Relaxed structures: Fm-3m YB12(111) on Pm-3m NiAl(111)

4 cells of YB12(111) on 7 of NiAl(111), with [01-1] along [2-31]; the film is strained by +1.0% and +1.0% in the plane and −0.1% along its normal. The learned potential PET-MAD placed the film on the substrate, for up to three pairs of terminations. DFT then relaxed up to 6 Å on each side of the interface, with the rest of the substrate held and the rest of the film rigid, and the same atoms of each slab alone.

The interface (49 Al, 144 B, 49 Ni and 12 Y atoms), relaxed in r2SCAN+rVV10:
254
Lattice="-2.0204 10.4982 0 -8.0815 -6.9988 0 0 0 38.4" pbc="T T F"
Al -8.085 -2.334 7.581
Al -4.045 -2.334 7.581
Al -6.065 1.165 7.581
Al -2.024 1.165 7.581
Al -8.085 4.665 7.581
Al -4.045 4.665 7.581
Al -2.024 8.164 7.581
Ni -6.063 -3.5 8.39
Ni -8.083 -0.001 8.39
Ni -4.043 -0.001 8.39
Ni -0.002 -0.001 8.39
Ni -6.063 3.498 8.39
Ni -2.022 3.498 8.39
Ni -4.043 6.998 8.39
Al -8.085 -4.668 9.082
Al -6.065 -1.168 9.082
Al -2.024 -1.168 9.082
Al -8.085 2.331 9.082
Al -4.044 2.331 9.082
Al -6.065 5.831 9.082
Al -2.024 5.831 9.082
Ni -8.085 -2.335 10.016
Ni -4.045 -2.335 10.016
Ni -6.065 1.164 10.016
Ni -2.024 1.164 10.016
Ni -8.085 4.664 10.016
Ni -4.045 4.664 10.016
Ni -2.024 8.163 10.016
Al -6.063 -3.501 10.812
Al -8.083 -0.001 10.812
Al -4.042 -0.001 10.812
Al -0.002 -0.001 10.812
Al -6.063 3.498 10.812
Al -2.022 3.498 10.812
Al -4.042 6.997 10.812
Ni -8.083 -4.667 11.625
Ni -6.063 -1.168 11.625
Ni -2.022 -1.168 11.625
Ni -8.083 2.331 11.625
Ni -4.043 2.331 11.625
Ni -6.063 5.831 11.625
Ni -2.022 5.831 11.625
Al -8.084 -2.334 12.462
Al -4.043 -2.334 12.462
Al -6.063 1.165 12.462
Al -2.023 1.165 12.462
Al -8.084 4.664 12.462
Al -4.043 4.664 12.462
Al -2.023 8.164 12.462
Ni -8.075 -6.987 13.28
Ni -6.058 -3.51 13.256
Ni -4.055 -0.025 13.253
Ni -6.045 3.512 13.301
Ni -2.026 3.48 13.313
Ni -4.04 7.018 13.274
Ni -8.093 -0.012 13.361
Al -8.075 -4.669 14.09
Al -6.093 -1.157 14.095
Al -2.008 -1.152 14.074
Al -8.059 2.311 14.123
Al -4.088 2.299 14.095
Al -6.055 5.83 14.069
Al -2.04 5.824 14.089
Ni -4.045 -2.325 14.902
Ni -2.039 1.175 14.921
Ni -4.081 4.646 14.932
Ni -8.108 -2.355 14.976
Ni -8.029 4.658 14.974
Ni -2.015 8.194 14.98
Ni -6.144 1.082 15.238
Al -6.045 -3.531 15.644
Al -8.06 -6.958 15.697
Al -4.063 -0.032 15.654
Al -4.046 7.054 15.674
Al -2.036 3.448 15.772
Al -6.061 3.467 15.758
Al -8.233 -0.073 15.898
Ni -8.008 -4.597 16.521
Ni -6.003 -1.316 16.493
Ni -2.06 -1.088 16.501
Ni -4.003 2.237 16.502
Ni -8.076 2.342 16.537
Ni -2.246 5.674 16.471
Ni -6.03 5.943 16.485
Al -2.011 1.214 17.427
Al -4.268 4.529 17.427
Al -8.092 -2.369 17.507
Al -3.924 -2.302 17.606
Al -2.14 8.54 17.569
Al -7.682 4.599 17.697
Ni -7.966 -6.609 18.008
Ni -5.941 -3.482 17.979
Ni -4.125 0.065 17.972
Al -6.636 0.419 17.963
Ni -3.952 6.837 17.994
Ni -5.862 2.737 18.092
Ni -2.252 3.515 18.244
Ni -9.21 -0.395 18.323
B -6.117 6.359 19.259
B -6.115 -1.724 19.402
B -5.755 4.626 19.398
B -2.942 -1.081 19.453
B -1.595 0.036 19.469
B -3.662 2.327 19.496
B -0.611 2.977 19.538
B -2.714 5.242 19.536
B -7.04 -4.587 19.56
B -7.709 -1.093 19.583
B -5.014 1.184 19.571
B -1.981 1.817 19.575
B -7.071 3.524 19.593
B -8.708 4.099 19.615
B -4.025 4.093 19.616
B -1.027 4.705 19.582
B -1.994 9.821 19.641
B -4.726 -0.582 19.698
B -8.032 0.606 19.7
B -6.725 1.756 19.691
B -3.017 7.058 19.717
B -4.751 7.588 19.684
B -1.626 8.153 19.727
B -5.699 -3.414 19.865
B -5.154 -1.744 20.95
B -4.406 -3.378 20.961
B -3.348 -1.977 21.009
B -0.967 1.941 21.041
B -6.005 3.694 21.029
B -7.328 -5.59 21.067
B -8.386 -0.412 21.124
B -0.608 0.2 21.058
B -5.646 1.892 21.098
B -4.332 3.1 21.055
B -1.679 5.44 21.087
B -2.022 7.18 21.159
Y -7.463 -2.913 21.733
Y -3.299 0.648 21.683
Y -8.365 2.346 21.716
Y -4.28 5.79 21.728
B -6.333 -5.407 22.447
B -2.346 -1.85 22.434
B -5.731 -0.879 22.407
B -0.94 -0.746 22.446
B -1.634 2.7 22.441
B -3.331 3.276 22.444
B -6.669 4.424 22.43
B -6.891 6.19 22.416
B -7.387 -0.206 22.464
B -5.979 0.926 22.46
B -1.99 4.464 22.457
B -2.687 7.97 22.484
B -7.043 -4.665 23.901
B -5.681 -3.481 23.901
B -6.008 -1.777 23.902
B -7.715 -1.189 23.903
B -3.002 -1.166 23.901
B -4.641 -0.596 23.901
B -1.641 0.018 23.901
B -8.053 0.584 23.901
B -4.987 1.175 23.904
B -1.967 1.722 23.902
B -6.691 1.768 23.901
B -3.675 2.31 23.903
B -0.601 2.903 23.901
B -7.018 3.472 23.902
B -8.726 4.06 23.903
B -4.013 4.083 23.901
B -5.652 4.653 23.901
B -0.947 4.675 23.904
B -2.651 5.268 23.901
B -5.998 6.424 23.904
B -2.978 6.972 23.902
B -4.685 7.559 23.903
B -1.611 8.152 23.901
B -1.957 9.924 23.904
B -6.018 -4.468 25.362
B -6.692 -0.989 25.364
B -1.977 -0.969 25.362
B -5.327 0.186 25.363
B -7.028 0.781 25.362
B -2.651 2.51 25.364
B -1.286 3.686 25.363
B -7.702 4.26 25.364
B -2.987 4.28 25.362
B -6.337 5.435 25.363
B -3.661 7.759 25.364
B -2.296 8.935 25.363
Y -4.329 -2.34 26.062
Y -0.288 1.16 26.062
Y -5.339 2.909 26.062
Y -1.298 6.409 26.062
B -6.678 -3.704 26.745
B -8.378 -3.122 26.745
B -7.023 -1.942 26.745
B -2.637 -0.205 26.745
B -4.337 0.377 26.745
B -7.688 1.545 26.745
B -2.982 1.558 26.745
B -9.388 2.127 26.745
B -8.034 3.307 26.745
B -3.648 5.044 26.745
B -5.347 5.626 26.745
B -3.993 6.807 26.745
B -7.017 -4.693 28.2
B -5.653 -3.518 28.198
B -5.999 -1.742 28.197
B -2.976 -1.193 28.2
B -7.7 -1.147 28.2
B -4.689 -0.606 28.199
B -1.612 -0.019 28.198
B -8.027 0.556 28.2
B -5.025 1.162 28.199
B -6.663 1.731 28.198
B -1.958 1.758 28.197
B -3.659 2.353 28.2
B -0.648 2.893 28.199
B -7.009 3.508 28.197
B -8.71 4.102 28.2
B -3.987 4.056 28.2
B -5.699 4.643 28.199
B -0.984 4.662 28.199
B -2.622 5.231 28.198
B -6.035 6.411 28.199
B -2.968 7.007 28.197
B -4.669 7.602 28.2
B -1.658 8.142 28.199
B -1.994 9.911 28.199
B -7.696 -3.872 29.656
B -6.376 -2.736 29.654
B -8.02 -2.159 29.656
B -3.656 -0.373 29.656
B -2.336 0.764 29.654
B -3.979 1.34 29.656
B -8.707 1.377 29.656
B -7.387 2.513 29.654
B -9.03 3.09 29.656
B -4.666 4.876 29.656
B -3.346 6.013 29.654
B -4.989 6.59 29.656
Y -6.354 -0.008 30.34
Y -2.313 3.491 30.34
Y -7.364 5.241 30.34
Y -3.324 8.74 30.34
B -7.764 -6.533 30.85
B -8.071 -4.966 30.849
B -3.723 -3.033 30.85
B -5.236 -2.515 30.839
B -4.031 -1.467 30.849
B -8.774 -1.284 30.85
B -9.082 0.283 30.849
B -1.195 0.985 30.839
B -4.733 2.216 30.85
B -6.246 2.735 30.839
B -5.041 3.783 30.849
B -2.205 6.234 30.839

The strained slab of Fm-3m YB12(111) alone (144 B and 12 Y atoms), relaxed in r2SCAN+rVV10:
156
Lattice="-2.0204 10.4982 0 -8.0815 -6.9988 0 0 0 25.6" pbc="T T F"
B -9.749 1.772 7.047
B -1.883 2.236 6.991
B -3.55 2.824 7.042
B -6.996 -4.136 7.144
B -6.02 -1.184 7.107
B -7.654 -0.838 7.112
B -9.104 0.191 7.136
B -6.959 4.188 7.074
B -5.418 4.611 7.119
B -8.6 4.683 7.106
B -2.777 7.462 7.128
B -8.628 -3.718 7.15
B -2.986 -0.702 7.163
B -4.568 -0.151 7.194
B -3.816 4.562 7.187
B -4.116 8.421 7.239
B -5.34 -4.586 7.259
B -6.206 2.707 7.317
B -9.857 3.461 7.34
B -5.79 -2.94 7.433
B -8.959 -1.903 7.443
B -1.6 0.52 7.362
B -4.808 1.614 7.404
B -2.602 5.771 7.444
B -4.588 -3.36 8.608
B -3.294 -2.141 8.618
B -5.068 -1.634 8.57
B -4.334 3.055 8.635
B -7.433 -5.67 8.719
B -1.069 1.941 8.67
B -8.453 -0.522 8.755
B -0.692 0.231 8.786
B -5.776 1.987 8.791
B -6.066 3.732 8.755
B -2.061 7.099 8.767
B -1.72 5.387 8.892
Y -3.333 0.617 9.444
Y -8.407 2.327 9.433
Y -4.364 5.894 9.445
Y -7.453 -2.861 9.452
B -6.398 -5.447 10.092
B -5.021 -4.278 10.083
B -2.371 -1.94 10.093
B -5.724 -0.832 10.063
B -1.007 -0.785 10.121
B -7.421 -0.238 10.094
B -6.093 0.95 10.11
B -1.71 2.675 10.099
B -3.4 3.243 10.112
B -6.73 4.466 10.117
B -2.698 7.96 10.115
B -2.071 4.405 10.168
B -7.101 -4.672 11.559
B -5.739 -3.487 11.56
B -6.066 -1.783 11.561
B -7.773 -1.196 11.562
B -3.06 -1.173 11.559
B -4.699 -0.603 11.559
B -1.698 0.012 11.56
B -8.111 0.577 11.559
B -5.045 1.169 11.562
B -2.025 1.716 11.561
B -6.749 1.762 11.56
B -3.732 2.303 11.562
B -0.658 2.897 11.559
B -7.076 3.466 11.561
B -8.783 4.053 11.562
B -4.07 4.077 11.559
B -5.709 4.646 11.559
B -1.004 4.668 11.562
B -2.708 5.261 11.56
B -6.055 6.418 11.562
B -3.035 6.965 11.561
B -4.742 7.553 11.562
B -1.668 8.146 11.559
B -2.015 9.917 11.562
B -6.075 -4.475 13.02
B -6.75 -0.996 13.022
B -2.034 -0.976 13.02
B -5.385 0.18 13.021
B -7.085 0.774 13.02
B -2.709 2.504 13.022
B -1.344 3.679 13.021
B -7.76 4.253 13.022
B -3.045 4.274 13.02
B -6.395 5.429 13.021
B -3.719 7.753 13.022
B -2.354 8.928 13.021
Y -4.387 -2.346 13.72
Y -0.346 1.153 13.72
Y -5.397 2.903 13.72
Y -1.356 6.402 13.72
B -6.736 -3.711 14.403
B -8.435 -3.129 14.404
B -7.081 -1.948 14.403
B -2.695 -0.211 14.403
B -4.395 0.371 14.404
B -7.746 1.538 14.403
B -3.04 1.551 14.403
B -9.445 2.121 14.404
B -8.091 3.301 14.403
B -3.705 5.038 14.403
B -5.405 5.62 14.404
B -4.05 6.8 14.403
B -7.075 -4.699 15.859
B -5.71 -3.524 15.857
B -6.057 -1.748 15.856
B -7.757 -1.153 15.858
B -3.034 -1.2 15.859
B -4.746 -0.613 15.857
B -1.67 -0.025 15.857
B -8.085 0.55 15.859
B -5.082 1.156 15.857
B -6.721 1.725 15.857
B -2.016 1.751 15.856
B -3.717 2.346 15.858
B -0.705 2.886 15.857
B -7.067 3.501 15.856
B -4.044 4.049 15.859
B -8.768 4.096 15.858
B -5.756 4.636 15.857
B -1.042 4.655 15.857
B -2.68 5.224 15.857
B -6.093 6.405 15.857
B -3.026 7 15.856
B -4.727 7.595 15.858
B -1.716 8.136 15.857
B -2.052 9.904 15.857
B -7.754 -3.879 17.315
B -6.434 -2.742 17.312
B -8.077 -2.165 17.314
B -3.713 -0.38 17.315
B -2.393 0.757 17.312
B -4.036 1.334 17.314
B -8.764 1.37 17.315
B -7.444 2.507 17.312
B -9.087 3.084 17.314
B -4.723 4.87 17.315
B -3.404 6.006 17.312
B -5.046 6.583 17.314
Y -6.412 -0.015 17.999
Y -2.371 3.484 17.999
Y -7.422 5.234 17.999
Y -3.381 8.734 17.999
B -7.822 -6.539 18.508
B -8.129 -4.972 18.507
B -3.781 -3.04 18.508
B -5.293 -2.521 18.498
B -4.088 -1.473 18.507
B -8.832 -1.29 18.508
B -9.139 0.277 18.507
B -1.253 0.978 18.498
B -4.791 2.209 18.508
B -6.304 2.728 18.498
B -5.098 3.776 18.507
B -2.263 6.227 18.498

The interface (49 Al, 144 B, 49 Ni and 12 Y atoms), relaxed in r2SCAN+rVV10:
254
Lattice="-2.0204 10.4982 0 -8.0815 -6.9988 0 0 0 38.4" pbc="T T F"
Ni -8.08 -4.667 7.586
Ni -6.06 -1.168 7.586
Ni -2.019 -1.168 7.586
Ni -8.08 2.332 7.586
Ni -4.04 2.332 7.586
Ni -6.06 5.831 7.586
Ni -2.019 5.831 7.586
Al -8.082 -2.333 8.099
Al -4.041 -2.333 8.099
Al -6.061 1.166 8.099
Al -2.02 1.166 8.099
Al -8.082 4.665 8.099
Al -4.041 4.665 8.099
Al -2.02 8.165 8.099
Ni -6.06 -3.5 8.934
Ni -8.081 0 8.934
Ni -4.04 0 8.934
Ni 0.001 0 8.934
Ni -6.06 3.499 8.934
Ni -2.02 3.499 8.934
Ni -4.04 6.999 8.934
Al -8.083 -4.667 9.842
Al -6.062 -1.167 9.842
Al -2.022 -1.167 9.842
Al -8.083 2.332 9.842
Al -4.042 2.332 9.842
Al -6.062 5.832 9.842
Al -2.022 5.832 9.842
Ni -8.084 -2.334 10.634
Ni -4.043 -2.334 10.634
Ni -6.063 1.165 10.634
Ni -2.022 1.165 10.634
Ni -8.084 4.664 10.634
Ni -4.043 4.664 10.634
Ni -2.022 8.164 10.634
Al -6.062 -3.5 11.428
Al -8.082 -0.001 11.428
Al -4.042 -0.001 11.428
Al -0.001 -0.001 11.428
Al -6.062 3.499 11.428
Al -2.021 3.499 11.428
Al -4.042 6.998 11.428
Ni -8.08 -4.666 12.279
Ni -6.06 -1.166 12.279
Ni -2.019 -1.166 12.279
Ni -8.08 2.333 12.279
Ni -4.039 2.333 12.279
Ni -6.06 5.833 12.279
Ni -2.019 5.833 12.279
Al -8.087 -2.323 13.101
Al -4.016 -2.325 13.112
Al -6.047 1.174 13.107
Al -2.008 1.158 13.117
Al -8.081 4.647 13.112
Al -4.059 4.672 13.103
Al -2.016 8.18 13.081
Ni -6.049 -3.505 13.851
Ni -8.07 0.014 13.941
Ni -2.039 3.509 13.906
Ni -4.005 -0.014 13.97
Ni -10.081 3.488 14.03
Ni -6.089 3.482 14.002
Ni -4.015 7.032 13.964
Al -8.069 -4.657 14.698
Al -6.046 -1.165 14.665
Al -6.053 5.853 14.724
Al -1.999 -1.144 14.82
Al -8.081 2.325 14.796
Al -4.039 2.332 14.762
Al -2.026 5.824 14.754
Ni -2.029 8.137 15.508
Ni -8.072 -2.324 15.61
Ni -6.025 1.125 15.628
Ni -1.969 1.187 15.643
Ni -8.062 4.687 15.648
Ni -4.054 4.71 15.578
Ni -4.041 -2.289 15.666
Al -6.012 -3.454 16.242
Al -8.154 -0.044 16.342
Al -2.025 3.537 16.315
Al -3.956 0.009 16.436
Al -4.028 7.081 16.434
Al -6.155 3.464 16.459
Al -10.048 3.502 16.553
Ni -6.056 -1.107 17.017
Ni -8.038 -4.556 17.058
Ni -4.196 2.258 17.235
Ni -5.932 5.912 17.151
Ni -2.004 5.692 17.379
Al -2.046 8.086 17.834
Ni -2.058 -0.942 17.864
Al -4.057 4.562 17.891
Al -6.41 1.007 17.998
Al -2.032 1.495 17.96
Al -7.854 5.071 18.025
Al -7.701 -2.427 18.088
Al -4.279 -2.123 18.152
Ni -8.429 2.687 18.37
B -7.158 -4.327 19.438
B -3.749 2.664 19.371
B -0.737 3.242 19.432
B -6.062 6.698 19.382
B -6.147 -1.435 19.456
B -5.065 1.547 19.518
B -5.796 4.979 19.457
B -1.121 5.074 19.493
B -2.793 5.654 19.518
B -4.705 7.939 19.491
B -2.083 10.256 19.548
B -5.78 -3.181 19.596
B -7.839 -0.768 19.577
B -3.137 -0.769 19.611
B -4.81 -0.215 19.58
B -8.135 0.95 19.616
B -3.068 7.355 19.633
B -1.74 0.353 19.731
B -6.796 2.15 19.721
B -7.14 3.835 19.691
B -8.874 4.396 19.694
B -1.684 8.536 19.78
B -2.047 2.169 19.861
B -4.112 4.372 19.856
B -6.786 -0.617 21.036
B -2.979 2.989 21.028
B -1.47 4.005 20.979
B -6.507 5.847 20.982
B -6.197 -4.115 21.059
B -2.163 -0.582 21.13
B -5.476 0.605 21.082
B -7.16 1.139 21.128
B -7.856 4.638 21.126
B -3.103 4.734 21.133
B -3.848 8.184 21.063
B -2.494 9.335 21.092
Y -4.498 -1.949 21.711
Y -0.366 1.53 21.725
Y -5.55 3.278 21.718
Y -1.415 6.796 21.705
B -6.854 -3.342 22.441
B -8.547 -2.765 22.413
B -7.164 -1.579 22.432
B -3.224 1.991 22.448
B -5.524 6.028 22.42
B -4.186 7.226 22.443
B -2.808 0.218 22.478
B -4.508 0.764 22.458
B -7.872 1.91 22.472
B -9.567 2.535 22.465
B -8.188 3.688 22.484
B -3.789 5.491 22.478
B -7.189 -4.296 23.91
B -5.822 -3.115 23.908
B -6.168 -1.344 23.911
B -7.872 -0.751 23.909
B -3.148 -0.797 23.91
B -4.856 -0.209 23.911
B -1.782 0.384 23.908
B -8.199 0.953 23.91
B -5.194 1.564 23.908
B -6.832 2.134 23.908
B -2.128 2.155 23.911
B -3.832 2.748 23.909
B -0.815 3.29 23.911
B -7.179 3.905 23.911
B -8.883 4.498 23.909
B -4.158 4.453 23.91
B -5.866 5.04 23.911
B -1.153 5.063 23.908
B -2.792 5.633 23.908
B -6.204 6.813 23.908
B -3.138 7.405 23.911
B -4.842 7.997 23.909
B -1.825 8.539 23.911
B -2.163 10.312 23.908
B -7.873 -3.508 25.371
B -6.508 -2.333 25.37
B -8.209 -1.738 25.369
B -3.832 -0.009 25.371
B -2.467 1.167 25.37
B -8.883 1.741 25.371
B -4.168 1.761 25.369
B -7.518 2.916 25.37
B -9.219 3.511 25.369
B -4.842 5.24 25.371
B -3.477 6.416 25.37
B -5.178 7.01 25.369
Y -6.52 0.391 26.069
Y -2.479 3.89 26.069
Y -7.53 5.64 26.069
Y -3.489 9.139 26.069
B -7.859 -6.223 26.752
B -8.204 -4.461 26.752
B -3.818 -2.724 26.752
B -5.518 -2.142 26.753
B -8.869 -0.974 26.752
B -4.163 -0.961 26.752
B -9.214 0.788 26.752
B -1.477 1.358 26.753
B -4.829 2.525 26.752
B -6.528 3.107 26.753
B -5.174 4.288 26.752
B -2.487 6.607 26.753
B -7.18 -4.261 28.205
B -5.869 -3.126 28.206
B -6.206 -1.357 28.206
B -7.844 -0.788 28.205
B -3.139 -0.761 28.205
B -4.84 -0.166 28.207
B -1.829 0.374 28.206
B -8.19 0.988 28.205
B -5.168 1.537 28.207
B -6.88 2.124 28.206
B -2.165 2.143 28.206
B -3.803 2.712 28.205
B -0.799 3.333 28.207
B -7.216 3.892 28.206
B -8.854 4.461 28.205
B -4.149 4.488 28.205
B -1.127 5.036 28.207
B -5.85 5.083 28.207
B -2.839 5.623 28.206
B -6.178 6.786 28.207
B -3.175 7.392 28.206
B -4.813 7.961 28.205
B -1.809 8.582 28.207
B -2.137 10.285 28.207
B -7.558 -5.255 29.661
B -4.837 -2.892 29.663
B -3.517 -1.755 29.661
B -5.16 -1.179 29.663
B -8.568 -0.006 29.661
B -0.796 0.607 29.663
B -1.119 2.321 29.663
B -5.847 2.357 29.663
B -4.527 3.494 29.661
B -6.17 4.07 29.663
B -1.806 5.856 29.663
B -2.129 7.57 29.663
Y -7.535 -2.528 30.348
Y -3.494 0.972 30.348
Y -8.545 2.721 30.348
Y -4.505 6.221 30.348
B -6.417 -5.034 30.847
B -2.376 -1.534 30.847
B -7.427 0.215 30.847
B -3.386 3.715 30.847
B -5.212 -3.986 30.856
B -1.171 -0.486 30.856
B -5.914 -0.303 30.857
B -6.222 1.264 30.856
B -1.874 3.196 30.857
B -2.181 4.763 30.856
B -6.925 4.946 30.857
B -2.884 8.445 30.857

The interface (49 Al, 144 B, 49 Ni and 12 Y atoms), relaxed in r2SCAN+rVV10:
254
Lattice="-2.0204 10.4982 0 -8.0815 -6.9988 0 0 0 38.4" pbc="T T F"
Al -8.085 -2.334 7.47
Al -4.045 -2.334 7.47
Al -6.065 1.165 7.47
Al -2.024 1.165 7.47
Al -8.085 4.665 7.47
Al -4.045 4.665 7.47
Al -2.024 8.164 7.47
Ni -6.063 -3.5 8.279
Ni -8.083 -0.001 8.279
Ni -4.043 -0.001 8.279
Ni -0.002 -0.001 8.279
Ni -6.063 3.498 8.279
Ni -2.022 3.498 8.279
Ni -4.043 6.998 8.279
Al -8.085 -4.668 8.97
Al -6.065 -1.168 8.97
Al -2.024 -1.168 8.97
Al -8.085 2.331 8.97
Al -4.044 2.331 8.97
Al -6.065 5.831 8.97
Al -2.024 5.831 8.97
Ni -8.085 -2.335 9.905
Ni -4.045 -2.335 9.905
Ni -6.065 1.164 9.905
Ni -2.024 1.164 9.905
Ni -8.085 4.664 9.905
Ni -4.045 4.664 9.905
Ni -2.024 8.163 9.905
Al -6.063 -3.501 10.701
Al -8.083 -0.001 10.701
Al -4.042 -0.001 10.701
Al -0.002 -0.001 10.701
Al -6.063 3.498 10.701
Al -2.022 3.498 10.701
Al -4.042 6.997 10.701
Ni -8.083 -4.667 11.514
Ni -6.063 -1.168 11.514
Ni -2.022 -1.168 11.514
Ni -8.083 2.331 11.514
Ni -4.043 2.331 11.514
Ni -6.063 5.831 11.514
Ni -2.022 5.831 11.514
Al -8.084 -2.334 12.351
Al -4.043 -2.334 12.351
Al -6.063 1.165 12.351
Al -2.023 1.165 12.351
Al -8.084 4.664 12.351
Al -4.043 4.664 12.351
Al -2.023 8.164 12.351
Ni -6.058 -3.502 13.12
Ni -8.086 -0.013 13.196
Ni -4.037 0.006 13.168
Ni -10.084 3.493 13.197
Ni -6.052 3.498 13.165
Ni -2.021 3.495 13.168
Ni -4.035 7.013 13.197
Al -8.089 -4.668 13.984
Al -6.052 -1.157 13.982
Al -2.014 -1.155 14.007
Al -8.069 2.325 14.004
Al -4.037 2.333 14.015
Al -6.049 5.824 13.982
Al -2.025 5.828 14.008
Ni -4.02 -2.351 14.827
Ni -8.066 -2.31 14.824
Ni -8.09 4.668 14.826
Ni -2.015 8.17 14.774
Ni -6.071 1.168 14.899
Ni -2.006 1.151 14.901
Ni -4.023 4.683 14.903
Al -6.056 -3.497 15.494
Al -4.046 -0.003 15.572
Al -6.053 3.511 15.573
Al -2.006 3.496 15.576
Al -8.073 -0.031 15.658
Al -10.069 3.522 15.658
Al -4.065 7.014 15.659
Ni -8.043 -4.609 16.463
Ni -6.019 -1.223 16.464
Ni -1.987 -1.121 16.51
Ni -8.051 2.288 16.494
Ni -4.032 2.332 16.535
Ni -6.121 5.833 16.46
Ni -2.067 5.837 16.507
Al -2.01 8.169 17.109
Al -8.094 -2.34 17.418
Al -4.032 -2.32 17.423
Al -6.066 0.964 17.414
Al -1.833 1.263 17.416
Al -8.057 4.659 17.416
Al -4.208 4.774 17.417
Ni -6.056 -3.495 17.776
Ni -3.825 0.02 17.858
Ni -6.144 3.306 17.861
Ni -2.14 3.67 17.864
Ni -8.345 -0.063 18.039
Ni -9.9 3.304 18.04
Ni -3.949 7.263 18.038
B -2.442 -1.012 19.228
B -7.726 2.624 19.229
B -1.943 5.379 19.233
B -1.136 0.2 19.432
B -2.744 0.72 19.407
B -7.331 0.886 19.436
B -6.077 2.015 19.409
B -3.293 4.257 19.41
B -3.644 5.905 19.433
B -5.109 -3.265 19.545
B -6.745 -2.806 19.545
B -6.321 -4.44 19.551
Y -5.138 -0.612 20.101
Y -0.929 2.858 20.105
Y -6.044 4.762 20.105
Y -2.015 8.172 20.135
B -8.097 -6.614 20.728
B -2.673 -1.95 20.684
B -9.094 -1.343 20.678
B -7.734 -0.179 20.73
B -3.394 1.527 20.749
B -8.428 3.293 20.679
B -4.365 6.788 20.725
B -6.729 -5.473 20.774
B -4.013 -3.098 20.769
B -7.433 -1.934 20.768
B -5.054 2.175 20.75
B -3.663 3.287 20.752
B -7.408 -4.645 22.229
B -7.734 -2.941 22.22
B -4.734 -2.32 22.218
B -6.375 -1.75 22.223
B -3.373 -1.152 22.164
B -6.71 0.016 22.201
B -8.418 0.61 22.191
B -3.699 0.551 22.194
B -5.396 1.163 22.195
B -0.689 1.181 22.195
B -2.34 1.747 22.192
B -8.742 2.312 22.17
B -5.75 2.938 22.192
B -7.39 3.507 22.157
B -2.659 3.518 22.197
B -4.374 4.098 22.197
B -1.347 4.654 22.158
B -7.721 5.27 22.226
B -4.71 5.811 22.196
B -6.409 6.405 22.227
B -1.704 6.424 22.168
B -3.341 6.995 22.183
B -3.683 8.772 22.176
B -2.373 9.903 22.189
B -8.765 -0.378 23.647
B -9.422 3.095 23.644
B -4.022 7.788 23.648
B -7.752 -5.634 23.667
B -8.422 -2.141 23.655
B -3.699 -2.124 23.659
B -7.059 -0.96 23.667
B -4.373 1.35 23.652
B -3.013 2.535 23.655
B -4.721 3.12 23.655
B -8.068 4.274 23.66
B -5.379 6.602 23.663
Y -6.058 -3.499 24.341
Y -2.017 0.001 24.341
Y -7.068 1.751 24.341
Y -3.027 5.25 24.341
B -8.404 -4.867 25.04
B -8.749 -3.099 25.041
B -4.363 -1.367 25.04
B -6.068 -0.783 25.041
B -9.414 0.382 25.04
B -4.708 0.4 25.041
B -9.759 2.15 25.041
B -2.027 2.717 25.041
B -5.373 3.882 25.04
B -7.078 4.466 25.041
B -5.719 5.649 25.041
B -3.037 7.966 25.041
B -7.38 -4.671 26.501
B -7.726 -2.9 26.503
B -4.706 -2.353 26.502
B -6.413 -1.765 26.503
B -3.34 -1.172 26.501
B -6.752 0.008 26.501
B -8.39 0.578 26.501
B -3.686 0.599 26.503
B -0.665 1.147 26.502
B -5.39 1.192 26.501
B -2.373 1.734 26.503
B -8.737 2.349 26.503
B -5.716 2.896 26.502
B -7.424 3.484 26.503
B -2.711 3.507 26.501
B -4.35 4.077 26.501
B -1.349 4.692 26.501
B -7.762 5.257 26.501
B -4.696 5.849 26.503
B -6.4 6.441 26.501
B -1.676 6.396 26.502
B -3.383 6.983 26.503
B -3.721 8.756 26.501
B -2.359 9.941 26.501
B -5.383 -1.543 27.931
B -1.342 1.957 27.931
B -6.393 3.706 27.931
B -2.353 7.206 27.931
B -8.07 -3.873 27.972
B -4.03 -0.373 27.972
B -5.718 0.213 27.971
B -9.081 1.376 27.972
B -1.677 3.713 27.971
B -5.04 4.876 27.972
B -6.728 5.463 27.971
B -2.688 8.962 27.971
Y -8.09 -1.194 28.615
Y -4.049 2.306 28.615
Y -9.1 4.055 28.615
Y -5.059 7.555 28.615
B -5.721 -2.525 29.27
B -1.681 0.974 29.27
B -6.732 2.724 29.27
B -2.691 6.223 29.27
B -5.345 -4.235 29.38
B -7.073 -3.638 29.38
B -1.304 -0.736 29.38
B -3.032 -0.139 29.38
B -6.355 1.014 29.38
B -8.083 1.611 29.38
B -2.314 4.513 29.38
B -4.042 5.11 29.38
B -4.744 -2.677 30.698
B -6.592 -2.042 30.691
B -0.704 0.822 30.698
B -2.551 1.457 30.691
B -5.755 2.572 30.698
B -7.602 3.207 30.691
B -1.714 6.071 30.698
B -3.561 6.707 30.691
B -7.477 -4.907 30.761
B -3.436 -1.408 30.761
B -6.833 -0.231 30.756
B -8.487 0.342 30.761
B -2.793 3.268 30.756
B -4.446 3.841 30.761
B -7.844 5.018 30.756
B -3.803 8.517 30.756
B -7.865 -3.197 30.98
B -3.824 0.303 30.98
B -5.469 0.873 30.979
B -8.875 2.052 30.98
B -1.428 4.372 30.979
B -4.834 5.552 30.98
B -6.479 6.122 30.979
B -2.439 9.622 30.979
